Relaxed point defects in Ga3AlN4 (Pm)

Each is one defect in a periodic cell, named by the atoms that it adds and removes. Nearby atoms may have rearranged, and its site needn't be the most stable one. Unless it was free, the lattice is the bulk crystal's, which may come from another functional.

One interstitial H atom (Al8Ga24HN32, charge +1), loosely relaxed in r2SCAN:
65
Lattice="-5.1353 6.3268 -5.4771 -5.1353 -6.3268 -5.4771 -5.1427 6.3268 5.4768" pbc="T T T"
N -8.324 -1.584 -8.266
Ga -10.291 1.58 -8.226
N -8.335 1.581 -8.241
Ga -7.696 -3.163 -7.32
Ga -7.72 -0.007 -7.302
N -10.9 3.166 -7.31
Ga -7.719 3.169 -7.304
Ga -5.148 -3.155 -5.475
Ga -10.276 0.024 -5.476
Ga -10.275 3.137 -5.477
Ga -10.195 6.175 -5.49
Ga -5.147 6.32 -5.473
N -8.312 0.001 -5.438
N -8.31 3.161 -5.441
N -13.459 6.324 -5.432
N -8.284 6.316 -5.436
N -5.816 -4.744 -4.573
Al -7.697 -1.566 -4.568
N -5.816 -1.569 -4.58
N -10.962 1.582 -4.567
Al -7.71 1.582 -4.571
N -5.819 1.581 -4.574
Al -12.862 4.738 -4.576
N -10.966 4.712 -4.563
Al -7.695 4.727 -4.568
N -5.814 4.731 -4.583
N -8.323 -1.578 -2.789
Ga -5.139 -1.58 -2.766
N -3.189 -1.579 -2.788
Ga -10.268 1.581 -2.753
N -8.316 1.581 -2.783
Ga -5.122 1.582 -2.762
N -3.179 1.581 -2.788
Ga -10.27 4.73 -2.751
N -8.322 4.741 -2.79
Ga -5.139 4.745 -2.767
N -8.336 7.908 -2.809
Ga -10.254 7.905 -2.713
N -10.907 6.33 -1.857
N -10.904 9.484 -1.86
Ga -7.719 -0.003 -1.824
N -5.755 0.004 -1.807
Ga -2.56 -0.001 -1.842
N -10.896 3.161 -1.828
Ga -7.718 3.166 -1.825
N -5.755 3.16 -1.813
Ga -7.713 6.319 -1.832
N -5.766 6.323 -1.832
Ga -7.713 9.496 -1.834
H -6.094 1.559 -0.232
N -8.326 3.168 0.042
N -3.152 3.174 0.039
Ga -5.068 3.305 -0.014
Ga -10.277 6.334 -0.003
N -8.317 6.331 0.028
Ga -10.276 9.48 -0.005
N -8.316 9.486 0.026
N -5.881 1.585 0.787
Al -7.837 1.584 0.933
Al -2.565 1.583 0.895
Al -7.727 4.752 0.901
N -5.83 4.775 0.914
Al -7.717 7.909 0.899
Ga -5.135 4.761 2.726
N -5.76 6.329 3.651

One interstitial H atom (Al8Ga24HN32, charge -1), loosely relaxed in r2SCAN:
65
Lattice="-5.1353 6.3268 -5.4771 -5.1353 -6.3268 -5.4771 -5.1427 6.3268 5.4768" pbc="T T T"
N -8.292 -1.588 -8.267
Ga -10.249 1.587 -8.251
N -8.301 1.607 -8.272
Ga -7.692 0.014 -7.33
N -10.906 3.162 -7.334
Ga -7.674 3.255 -7.271
H -7.091 4.738 -6.395
N -8.306 -0.017 -5.46
Ga -10.298 3.144 -5.496
N -8.378 3.076 -5.422
N -13.442 6.324 -5.447
Al -7.666 4.738 -4.751
N -5.812 -4.746 -4.597
Al -7.715 -1.589 -4.601
N -5.833 -1.589 -4.621
N -10.976 1.564 -4.595
Al -7.711 1.557 -4.589
N -5.812 1.569 -4.597
Al -12.855 4.738 -4.583
N -10.97 4.738 -4.605
N -5.757 4.737 -4.542
N -3.241 -1.587 -2.896
N -8.29 4.739 -2.879
N -8.319 -1.588 -2.81
Ga -5.156 -1.587 -2.799
N -3.168 1.543 -2.795
Ga -10.255 1.589 -2.794
N -8.304 1.569 -2.808
Ga -5.116 1.563 -2.773
Ga -10.243 4.74 -2.806
Ga -5.104 4.741 -2.753
Ga -10.256 7.886 -2.794
N -8.305 7.906 -2.808
N -5.772 -0.01 -1.856
Ga -2.557 3.136 -1.854
N -10.881 3.166 -1.868
Ga -7.691 3.168 -1.892
N -10.881 6.312 -1.865
Ga -7.692 6.309 -1.889
N -10.845 9.445 -1.871
Ga -2.54 -0.102 -1.793
Ga -7.717 -0.005 -1.841
N -5.74 3.152 -1.847
N -5.74 6.328 -1.845
Ga -7.716 9.482 -1.842
Ga -5.163 0.006 -0.018
Ga -10.271 3.158 -0.034
N -8.308 3.158 -0.021
Ga -5.136 3.152 -0.013
N -3.171 3.167 0.015
Ga -10.271 6.318 -0.032
N -8.308 6.318 -0.018
Ga -5.136 6.324 -0.011
Ga -10.275 9.49 -0.02
N -8.306 9.479 0.029
N -3.242 0.074 0.056
Al -7.722 1.594 0.89
N -5.841 1.586 0.882
Al -2.576 1.594 0.887
Al -7.722 4.738 0.851
N -5.825 4.737 0.88
Al -7.722 7.884 0.892
Ga -5.143 4.738 2.709
N -5.71 6.357 3.607
Ga -5.14 6.312 5.458

One interstitial H atom (Al20Ga60HN80, atomic moments summing to 0.7 μB), relaxed in r2SCAN:
161
Lattice="0 12.6535 0 -10.2744 6.3268 -5.4772 -5.1464 6.3268 10.9538" pbc="T T T"
Ga -10.275 7.906 -2.76
N -8.323 7.906 -2.793
Ga -10.276 11.07 -2.759
N -8.325 11.071 -2.794
Ga -10.276 14.233 -2.759
N -8.324 14.236 -2.793
N -8.316 17.397 -2.788
Ga -10.266 17.397 -2.742
Ga -7.703 6.328 -1.834
N -5.753 6.328 -1.833
N -10.898 9.488 -1.836
Ga -7.713 9.489 -1.836
N -5.764 9.491 -1.836
N -10.898 12.651 -1.835
Ga -7.713 12.653 -1.836
N -5.764 12.653 -1.835
N -10.898 15.814 -1.833
Ga -7.703 15.814 -1.834
N -5.753 15.815 -1.833
N -10.898 18.98 -1.833
H -1.722 11.071 -0.875
N -3.174 3.167 0.036
Ga -0.003 3.164 0
N -8.316 6.325 0.03
Ga -5.138 6.329 0.003
N -3.174 6.323 0.036
Ga -0.002 6.327 0
Ga -10.28 9.489 -0.003
N -8.316 9.489 0.031
Ga -5.154 9.486 0.002
N -3.2 9.468 0.045
Ga -10.28 12.653 -0.003
N -8.316 12.654 0.031
Ga -5.154 12.66 0.003
N -3.201 12.674 0.047
Ga -10.28 15.815 -0.001
N -8.316 15.818 0.03
Ga -5.138 15.818 0.004
Ga -10.28 18.98 -0.001
N -0.69 1.582 0.9
N -5.824 4.747 0.899
Al -2.577 4.745 0.902
N -0.685 4.746 0.9
Al -7.722 7.907 0.898
N -5.833 7.904 0.902
Al -2.584 7.903 0.907
N -0.69 7.908 0.9
Al -12.855 11.071 0.9
N -10.964 11.071 0.895
Al -7.721 11.072 0.898
N -5.831 11.072 0.896
Al -2.58 11.071 0.881
N -0.665 11.071 0.914
Al -12.855 14.236 0.896
N -10.965 14.234 0.895
Al -7.721 14.237 0.898
N -5.833 14.242 0.902
Al -2.584 14.241 0.905
Al -12.857 17.398 0.898
N -10.965 17.398 0.894
Al -7.715 17.399 0.896
Al -12.855 20.56 0.896
N -10.965 20.562 0.895
Ga -5.139 4.742 2.717
N -3.187 4.743 2.689
N -8.331 7.91 2.683
Ga -5.141 7.905 2.717
N -3.188 7.903 2.694
N -13.464 11.074 2.686
Ga -10.283 11.075 2.714
N -8.331 11.073 2.684
Ga -5.138 11.069 2.711
N -3.185 11.071 2.68
N -13.464 14.241 2.682
Ga -10.283 14.238 2.714
N -8.331 14.235 2.683
Ga -5.14 14.233 2.717
N -3.188 14.238 2.692
N -13.47 17.4 2.684
Ga -10.281 17.402 2.712
N -8.328 17.399 2.681
N -13.464 20.56 2.683
Ga -10.283 20.566 2.714
N -5.763 6.324 3.643
N -10.903 9.493 3.641
Ga -7.715 9.492 3.64
N -5.763 9.489 3.64
Ga -2.576 9.491 3.641
N -5.763 12.65 3.64
Ga -12.853 12.659 3.641
N -10.903 12.656 3.641
Ga -7.714 12.655 3.64
Ga -2.576 12.651 3.642
Ga -12.853 15.821 3.642
N -10.902 15.82 3.639
Ga -7.714 15.817 3.637
N -5.762 15.815 3.643
Ga -12.853 18.98 3.642
N -10.902 18.983 3.639
Ga -7.714 18.982 3.638
Ga -12.853 22.144 3.641
Ga -2.575 3.163 3.65
Ga -2.575 6.324 3.65
Ga -5.146 6.326 5.478
N -3.181 6.325 5.515
Ga -10.281 9.493 5.475
N -8.318 9.491 5.508
Ga -5.146 9.491 5.473
N -3.181 9.491 5.509
Ga -15.41 12.662 5.479
N -13.45 12.656 5.51
Ga -10.281 12.657 5.475
N -8.317 12.654 5.508
Ga -5.146 12.65 5.473
N -3.181 12.652 5.509
N -13.459 15.816 5.508
Ga -10.281 15.821 5.472
N -8.317 15.818 5.502
Ga -5.146 15.815 5.478
N -3.181 15.817 5.515
N -13.459 18.983 5.508
Ga -10.282 18.983 5.472
N -8.317 18.981 5.502
Ga -15.41 22.134 5.478
N -13.45 22.143 5.51
Al -7.721 7.908 6.372
N -5.829 7.91 6.371
Al -12.856 11.073 6.376
N -10.965 11.075 6.375
Al -7.722 11.073 6.375
N -5.83 11.071 6.374
Al -12.854 14.238 6.375
N -10.963 14.24 6.374
Al -7.72 14.238 6.372
N -5.829 14.232 6.372
Al -12.864 17.4 6.371
N -10.975 17.402 6.365
Al -7.726 17.399 6.369
N -5.832 17.397 6.376
Al -12.855 20.562 6.376
N -10.964 20.564 6.374
N -8.353 17.399 8.142
Ga -5.141 7.923 8.185
Ga -10.28 11.072 8.194
N -8.329 11.07 8.162
Ga -5.149 11.073 8.193
Ga -10.278 14.238 8.194
N -8.327 14.235 8.16
Ga -5.14 14.222 8.186
Ga -10.297 17.399 8.184
Ga -5.139 17.4 8.189
Ga -10.279 20.559 8.194
N -8.328 20.56 8.16
Ga -7.72 9.487 9.122
N -5.768 9.493 9.12
Ga -7.721 12.653 9.122
N -5.769 12.652 9.121
Ga -7.725 15.825 9.125
N -5.751 15.803 9.111
Ga -7.726 18.972 9.127
N -5.751 18.997 9.112
